Relaxed crystal structures

NaAuSn (Pnma), relaxed in PBE:
{"group": "Pnma", "cell": {"a": 7.615, "b": 4.65, "c": 8.218}, "sites": [["Na", "4c", 0.015, 0.25, 0.1748], ["Au", "4c", 0.2931, 0.25, 0.8798], ["Sn", "4c", 0.1633, 0.25, 0.5657]]}
